Relaxed structures from a DFT study of Si on Hf's site next to a vacancy of O in HfO2 (P21/c); at a 3-fold site of O and a 4-fold site of O

They can include metastable forms, forms that only their symmetry keeps from distorting, and reference structures, such as a clean host or a free molecule. Many lattices were held, and may come from another functional. Learned potentials proposed many of the starting structures, and made any amorphous part.

A supercell with the defect (31 Hf, 63 O and 1 Si atoms, charge +2), relaxed in r2SCAN:
95
Lattice="1.7293 0 -10.4475 9.3624 0 5.2101 -5.1136 -10.3633 0.0068" pbc="T T T"
O -1.266 -8.636 -9.598
Hf -2.473 -10.131 -8.93
O -0.746 -6.03 -8.608
O 4.281 -0.955 -8.634
O 1.031 -9.149 -7.957
O 2.059 -4.209 -7.864
O 1.45 -1.446 -7.798
O 1.394 -6.722 -7.582
O -1.775 -9.548 -6.994
Hf 5.086 -0.231 -6.77
Hf -0.015 -5.504 -6.697
Hf 5.233 -5.468 -6.668
Hf 2.196 -8.032 -6.264
Hf 7.277 -2.787 -6.33
Hf 2.157 -2.744 -6.322
O 3.939 -1.853 -6.112
O -1.241 -6.896 -5.97
O 3.865 -6.768 -5.951
O 0.621 -3.899 -5.439
O 0.616 -9.122 -5.325
O 5.771 -9.05 -5.348
O 5.764 -3.952 -5.34
O 1.146 -1.259 -5.175
O 6.282 -6.447 -5.102
O 6.174 -1.277 -5.12
O 1.073 -6.459 -5.02
O 3.046 -3.671 -4.65
O -2.189 -8.659 -4.401
O 2.965 -8.667 -4.402
O 8.089 -3.456 -4.443
Hf 9.752 -2.29 -4.302
Hf -0.471 -2.363 -4.167
Hf 4.651 -2.414 -4.152
Hf -0.488 -7.551 -4.065
Hf 4.661 -7.555 -4.116
Hf -3.359 -10.15 -3.696
Hf 1.723 -10.144 -3.706
Hf 1.778 -4.983 -3.715
Hf 6.92 -4.949 -3.676
O -1.666 -6.048 -3.368
O 3.441 -0.954 -3.423
O 8.546 -0.851 -3.432
O 3.437 -6.134 -3.33
O 0.212 -3.857 -2.8
O 5.314 -9.051 -2.724
O 0.172 -9.039 -2.709
O 5.327 -3.853 -2.736
O 0.67 -1.333 -2.55
O 5.797 -6.516 -2.487
O 5.781 -1.334 -2.507
O 0.643 -6.496 -2.392
O 2.565 -4.212 -1.921
O -2.59 -9.505 -1.803
O 2.504 -9.44 -1.811
O 7.691 -4.265 -1.837
Hf 9.31 -0.21 -1.578
Hf 4.22 -5.387 -1.526
Hf -0.9 -5.31 -1.484
Hf 4.229 -0.233 -1.52
Hf 1.297 -2.805 -1.153
Hf 1.355 -7.982 -1.081
Hf 6.423 -8.005 -1.072
Hf 6.45 -2.807 -1.111
Hf -3.698 -7.998 -1.041
O 3.004 -1.718 -0.765
O 8.135 -1.677 -0.808
O -1.962 -6.879 -0.735
O 2.992 -6.796 -0.698
O -0.371 -3.704 -0.269
O 4.82 -9.086 -0.098
O -0.211 -9.038 -0.105
O 4.881 -3.913 -0.12
O 5.343 -6.441 0.136
O 0.259 -1.178 0.053
O 5.322 -1.247 0.104
O 0.346 -6.068 0.366
O 2.04 -3.71 0.7
O 2.059 -8.593 0.831
O 7.189 -3.461 0.783
Hf 3.772 -7.548 1.1
Hf 3.766 -2.402 1.063
Hf -1.264 -7.529 1.17
Si 1.204 -4.995 1.369
Hf 0.888 -10.149 1.518
Hf 6.011 -4.945 1.504
O 7.727 -0.863 1.79
O 2.453 -5.915 1.975
O 4.468 -9.014 2.499
O 4.352 -3.883 2.507
O 4.892 -6.529 2.743
O 4.917 -1.376 2.686
O 1.676 -9.432 3.38
O 6.705 -4.287 3.39
Hf 8.499 -0.155 3.652
O 7.216 -1.591 4.41

A supercell with the defect (31 Hf, 63 O and 1 Si atoms, charge +2), relaxed in HSE06:
95
Lattice="1.7293 0 -10.4475 9.3624 0 5.2101 -5.1136 -10.3633 0.0068" pbc="T T T"
O -1.252 -8.648 -9.616
Hf -2.464 -10.125 -8.936
O -0.766 -6.05 -8.581
O 4.273 -0.966 -8.621
O 1.043 -9.149 -7.965
O 2.111 -4.203 -7.847
O 1.433 -1.455 -7.795
O 1.37 -6.721 -7.56
O -1.761 -9.527 -7.016
Hf 5.084 -0.229 -6.774
Hf -0.035 -5.512 -6.68
Hf 5.234 -5.473 -6.669
Hf 2.201 -8.031 -6.264
Hf 7.277 -2.787 -6.334
Hf 2.157 -2.742 -6.32
O 3.923 -1.827 -6.09
O -1.26 -6.882 -5.943
O 3.865 -6.764 -5.944
O 5.786 -9.042 -5.357
O 0.627 -3.899 -5.446
O 5.768 -3.949 -5.352
O 0.63 -9.124 -5.334
O 1.135 -1.262 -5.171
O 6.273 -6.444 -5.097
O 6.164 -1.28 -5.117
O 1.055 -6.46 -5.003
O 3.046 -3.671 -4.655
O 8.098 -3.47 -4.464
O -2.181 -8.676 -4.418
O 2.974 -8.677 -4.417
Hf 9.743 -2.278 -4.317
Hf 4.644 -2.411 -4.153
Hf -0.497 -7.55 -4.056
Hf 4.657 -7.555 -4.117
Hf -3.354 -10.153 -3.697
Hf 1.725 -10.145 -3.711
Hf 1.784 -4.98 -3.716
Hf 6.924 -4.945 -3.677
O 3.434 -0.963 -3.405
O 8.533 -0.863 -3.421
O -1.678 -6.062 -3.346
O 3.43 -6.14 -3.322
O 0.223 -3.858 -2.806
O 5.324 -9.058 -2.735
O 0.183 -9.043 -2.718
O 5.337 -3.854 -2.744
O 5.782 -6.518 -2.481
O 0.662 -1.332 -2.547
O 5.771 -1.332 -2.502
O 0.63 -6.498 -2.376
O 2.571 -4.205 -1.932
O 7.696 -4.25 -1.853
O -2.579 -9.487 -1.819
O 2.513 -9.435 -1.831
Hf 9.306 -0.217 -1.585
Hf 4.215 -5.388 -1.526
Hf -0.903 -5.304 -1.48
Hf 4.226 -0.233 -1.52
Hf 1.302 -2.805 -1.156
Hf 1.367 -7.991 -1.09
Hf 6.423 -8.009 -1.074
Hf 6.454 -2.807 -1.114
Hf -3.689 -7.996 -1.039
O 2.996 -1.706 -0.752
O 8.124 -1.664 -0.794
O -1.969 -6.856 -0.711
O 2.993 -6.795 -0.695
O -0.367 -3.687 -0.282
O 4.831 -9.085 -0.109
O -0.197 -9.03 -0.112
O 4.891 -3.909 -0.128
O 5.334 -6.439 0.142
O 0.244 -1.168 0.054
O 5.31 -1.243 0.109
O 0.335 -6.049 0.392
O 2.049 -3.716 0.685
O 2.075 -8.608 0.811
O 7.199 -3.477 0.764
Hf 8.886 -2.362 1.043
Hf 3.777 -7.554 1.092
Hf 3.765 -2.398 1.061
Hf -1.265 -7.52 1.176
Si 1.219 -4.99 1.376
Hf 0.893 -10.144 1.516
Hf 6.016 -4.943 1.503
O 7.717 -0.877 1.804
O 2.461 -5.917 1.976
O 4.478 -9.021 2.488
O 4.363 -3.885 2.499
O 4.885 -6.534 2.75
O 4.905 -1.375 2.69
O 1.685 -9.414 3.362
O 6.715 -4.268 3.373
Hf 8.497 -0.15 3.646
O 7.201 -1.57 4.42

A supercell with the defect (31 Hf, 63 O and 1 Si atoms, charge +2), relaxed in PBEsol:
95
Lattice="1.7293 0 -10.4475 9.3624 0 5.2101 -5.1136 -10.3633 0.0068" pbc="T T T"
O -1.265 -8.638 -9.599
Hf -2.476 -10.127 -8.929
O -0.75 -6.034 -8.606
O 4.283 -0.95 -8.633
O 1.033 -9.143 -7.951
O 2.043 -4.2 -7.857
O 1.452 -1.44 -7.798
O 1.403 -6.713 -7.59
O -1.773 -9.546 -6.995
Hf 5.089 -0.234 -6.769
Hf -0.013 -5.506 -6.698
Hf 5.238 -5.472 -6.669
Hf 2.195 -8.035 -6.267
Hf 7.275 -2.793 -6.33
Hf 2.153 -2.743 -6.316
O 3.939 -1.851 -6.108
O -1.241 -6.896 -5.97
O 3.869 -6.775 -5.957
O 0.622 -3.902 -5.428
O 0.616 -9.122 -5.323
O 5.772 -9.054 -5.344
O 5.762 -3.955 -5.335
O 1.143 -1.257 -5.176
O 6.284 -6.449 -5.103
O 6.176 -1.275 -5.123
O 1.076 -6.459 -5.026
O 3.043 -3.658 -4.638
O -2.187 -8.656 -4.401
O 2.965 -8.663 -4.401
O 8.089 -3.456 -4.445
Hf 9.754 -2.288 -4.301
Hf -0.47 -2.358 -4.166
Hf -0.483 -7.546 -4.066
Hf 4.663 -7.55 -4.117
Hf 4.654 -2.406 -4.149
Hf -3.361 -10.143 -3.696
Hf 1.722 -10.139 -3.707
Hf 1.774 -4.976 -3.715
Hf 6.917 -4.946 -3.675
O -1.666 -6.045 -3.37
O 3.441 -0.948 -3.422
O 8.547 -0.849 -3.435
O 3.438 -6.125 -3.338
O 0.209 -3.854 -2.791
O 0.172 -9.038 -2.705
O 5.314 -9.047 -2.721
O 5.327 -3.852 -2.731
O 0.67 -1.333 -2.552
O 5.795 -6.516 -2.489
O 5.782 -1.335 -2.51
O 0.644 -6.498 -2.401
O 2.56 -4.221 -1.913
O -2.59 -9.508 -1.804
O 2.504 -9.445 -1.812
O 7.694 -4.266 -1.837
Hf 9.313 -0.214 -1.578
Hf 4.221 -5.392 -1.525
Hf -0.898 -5.319 -1.484
Hf 4.231 -0.24 -1.52
Hf 1.295 -2.81 -1.151
Hf 1.35 -7.99 -1.083
Hf 6.42 -8.009 -1.072
Hf 6.448 -2.812 -1.11
Hf -3.701 -8.005 -1.041
O 3.005 -1.721 -0.767
O 8.136 -1.68 -0.81
O -1.965 -6.885 -0.738
O 2.991 -6.803 -0.704
O -0.36 -3.721 -0.249
O 4.82 -9.087 -0.094
O -0.213 -9.047 -0.102
O 4.882 -3.914 -0.118
O 5.34 -6.439 0.134
O 0.259 -1.181 0.051
O 5.323 -1.249 0.103
O 0.338 -6.085 0.353
O 2.046 -3.698 0.705
O 2.059 -8.594 0.83
O 7.19 -3.459 0.784
Hf 3.77 -7.542 1.098
Hf 3.768 -2.398 1.065
Hf -1.263 -7.528 1.168
Si 1.19 -4.99 1.364
Hf 0.885 -10.146 1.518
Hf 6.01 -4.941 1.504
O 7.727 -0.861 1.789
O 2.455 -5.914 1.97
O 4.467 -9.011 2.502
O 4.358 -3.882 2.511
O 4.894 -6.531 2.741
O 4.917 -1.376 2.684
O 1.676 -9.438 3.381
O 6.71 -4.29 3.393
Hf 8.502 -0.161 3.652
O 7.22 -1.6 4.406

A supercell with the defect (31 Hf, 63 O and 1 Si atoms, charge +2), relaxed in RPBE:
95
Lattice="1.7293 0 -10.4475 9.3624 0 5.2101 -5.1136 -10.3633 0.0068" pbc="T T T"
O -1.289 -8.611 -9.568
Hf -2.482 -10.134 -8.924
O -0.712 -5.995 -8.65
O 4.297 -0.928 -8.657
O 1.014 -9.142 -7.944
O 1.951 -4.191 -7.898
O 1.473 -1.434 -7.8
O 1.444 -6.707 -7.619
O -1.802 -9.589 -6.953
Hf 5.085 -0.234 -6.765
Hf 0.014 -5.491 -6.723
Hf 5.221 -5.456 -6.669
Hf 2.19 -8.031 -6.268
Hf 7.282 -2.789 -6.323
Hf 2.161 -2.744 -6.325
O 3.976 -1.91 -6.16
O -1.211 -6.921 -6.017
O 3.859 -6.768 -5.96
O 0.618 -3.899 -5.428
O 0.599 -9.123 -5.316
O 5.753 -9.062 -5.338
O 5.764 -3.96 -5.323
O 1.169 -1.258 -5.182
O 6.291 -6.45 -5.109
O 6.186 -1.273 -5.123
O 1.093 -6.456 -5.045
O 3.059 -3.689 -4.663
O 2.951 -8.651 -4.383
O -2.203 -8.629 -4.374
O 8.077 -3.432 -4.405
Hf 9.77 -2.315 -4.275
Hf -0.467 -2.363 -4.167
Hf 4.658 -2.42 -4.154
Hf 4.662 -7.553 -4.116
Hf -0.477 -7.549 -4.078
Hf -3.365 -10.144 -3.696
Hf 1.724 -10.143 -3.701
Hf 1.773 -4.982 -3.717
Hf 6.919 -4.955 -3.673
O 3.45 -0.942 -3.456
O 8.569 -0.833 -3.453
O -1.65 -6.023 -3.405
O 3.439 -6.129 -3.337
O 0.196 -3.857 -2.788
O 0.157 -9.035 -2.701
O 5.302 -9.038 -2.711
O 5.316 -3.852 -2.725
O 0.682 -1.339 -2.556
O 5.813 -6.513 -2.493
O 5.795 -1.339 -2.513
O 0.659 -6.497 -2.417
O 2.563 -4.214 -1.914
O -2.611 -9.535 -1.778
O 2.489 -9.455 -1.781
O 7.686 -4.287 -1.811
Hf 9.315 -0.204 -1.574
Hf 4.224 -5.389 -1.524
Hf -0.899 -5.322 -1.491
Hf 4.231 -0.239 -1.521
Hf 1.338 -7.977 -1.074
Hf 6.424 -8 -1.068
Hf 1.294 -2.809 -1.147
Hf 6.448 -2.81 -1.107
Hf -3.709 -8 -1.043
O -1.948 -6.919 -0.776
O 3.017 -1.738 -0.785
O 8.154 -1.701 -0.833
O 2.988 -6.8 -0.705
O -0.362 -3.745 -0.234
O -0.23 -9.056 -0.099
O 4.799 -9.086 -0.083
O 4.869 -3.919 -0.11
O 5.351 -6.441 0.13
O 5.337 -1.252 0.099
O 0.278 -1.192 0.054
O 0.352 -6.099 0.325
O 2.027 -3.69 0.729
O 7.17 -3.432 0.817
O 2.029 -8.565 0.864
Hf 3.757 -7.539 1.106
Hf 3.765 -2.404 1.068
Hf -1.261 -7.538 1.16
Si 1.155 -4.988 1.356
Hf 0.883 -10.155 1.522
Hf 6.005 -4.945 1.507
O 7.748 -0.834 1.762
O 2.419 -5.896 1.981
O 4.453 -9.004 2.511
O 4.337 -3.876 2.518
O 4.887 -6.523 2.735
O 4.936 -1.377 2.682
O 1.662 -9.461 3.409
O 6.687 -4.323 3.424
Hf 8.502 -0.165 3.66
O 7.246 -1.634 4.393
